Relaxed structures from a DFT study of rutile TiO2 with 1 Al for Ti and 1 Ta for Ti in 8 formula units; lowest arrangement found, (110) film at -2% biaxial strain

They can include metastable forms, forms that only their symmetry keeps from distorting, and reference structures, such as a clean host or a free molecule. Many lattices were held, and may come from another functional. Learned potentials proposed many of the starting structures, and made any amorphous part.

A crystal, started in the rutile structure (AlTaTi6O16), relaxed in PBEsol while clamped as a (110) film:
{"group": "Cm", "cell": {"a": 13.289, "b": 6.378, "c": 6.562, "beta": 119.55}, "sites": [["Al", "2a", 0.1307, 0.5, 0.1215], ["O", "2a", 0.0026, 0, 0.6868], ["O", "2a", 0.0056, 0, 0.298], ["O", "2a", 0.0072, 0.5, 0.8083], ["O", "2a", 0.0106, 0.5, 0.2016], ["O", "2a", 0.2517, 0.5, 0.0447], ["O", "2a", 0.2518, 0.5, 0.4348], ["O", "2a", 0.2544, 0, 0.9437], ["O", "2a", 0.255, 0, 0.5531], ["O", "4b", 0.1268, 0.3015, 0.6216], ["O", "4b", 0.1307, 0.2002, 0.1204], ["O", "4b", 0.3787, 0.1968, 0.3715], ["O", "4b", 0.3825, 0.3018, 0.8743], ["Ta", "2a", 0.2554, 0.5, 0.7301], ["Ti", "2a", 0.0133, 0, 0.9824], ["Ti", "2a", 0.1327, 0, 0.623], ["Ti", "2a", 0.2528, 0, 0.2642], ["Ti", "2a", 0.3805, 0.5, 0.3455], ["Ti", "2a", 0.3879, 0, 0.9131], ["Ti", "2a", 0.4993, 0, 0.5209]]}

A crystal, started in the rutile structure (AlTaTi6O16), relaxed in r2SCAN+rVV10 while clamped as a (110) film:
{"group": "Cm", "cell": {"a": 13.305, "b": 6.365, "c": 6.537, "beta": 119.4}, "sites": [["Al", "2a", 0.1307, 0.5, 0.1214], ["O", "2a", 0.0028, 0, 0.6877], ["O", "2a", 0.0052, 0, 0.2973], ["O", "2a", 0.0079, 0.5, 0.8088], ["O", "2a", 0.0107, 0.5, 0.2013], ["O", "2a", 0.2513, 0.5, 0.4341], ["O", "2a", 0.2514, 0.5, 0.0448], ["O", "2a", 0.2549, 0, 0.9444], ["O", "2a", 0.255, 0, 0.5528], ["O", "4b", 0.127, 0.3015, 0.6214], ["O", "4b", 0.1307, 0.2008, 0.1207], ["O", "4b", 0.3788, 0.1969, 0.3718], ["O", "4b", 0.3823, 0.3019, 0.8737], ["Ta", "2a", 0.2553, 0.5, 0.7313], ["Ti", "2a", 0.0134, 0, 0.9857], ["Ti", "2a", 0.1325, 0, 0.6232], ["Ti", "2a", 0.2526, 0, 0.2619], ["Ti", "2a", 0.3801, 0.5, 0.3475], ["Ti", "2a", 0.3882, 0, 0.9112], ["Ti", "2a", 0.4994, 0, 0.5189]]}

A crystal, started in the rutile structure (AlTaTi6O16), relaxed in LDA while clamped as a (110) film:
{"group": "Cm", "cell": {"a": 13.182, "b": 6.326, "c": 6.49, "beta": 119.44}, "sites": [["Al", "2a", 0.1306, 0.5, 0.1218], ["O", "2a", 0.0023, 0, 0.6869], ["O", "2a", 0.0055, 0, 0.2968], ["O", "2a", 0.0071, 0.5, 0.8076], ["O", "2a", 0.0106, 0.5, 0.2031], ["O", "2a", 0.2513, 0.5, 0.0445], ["O", "2a", 0.2521, 0.5, 0.4352], ["O", "2a", 0.2544, 0, 0.9443], ["O", "2a", 0.2558, 0, 0.5539], ["O", "4b", 0.1263, 0.3009, 0.6206], ["O", "4b", 0.1308, 0.2009, 0.1208], ["O", "4b", 0.3784, 0.1973, 0.3704], ["O", "4b", 0.383, 0.3013, 0.875], ["Ta", "2a", 0.2554, 0.5, 0.7336], ["Ti", "2a", 0.0133, 0, 0.9863], ["Ti", "2a", 0.1327, 0, 0.622], ["Ti", "2a", 0.2528, 0, 0.2608], ["Ti", "2a", 0.3807, 0.5, 0.3502], ["Ti", "2a", 0.3879, 0, 0.9101], ["Ti", "2a", 0.4992, 0, 0.5167]]}
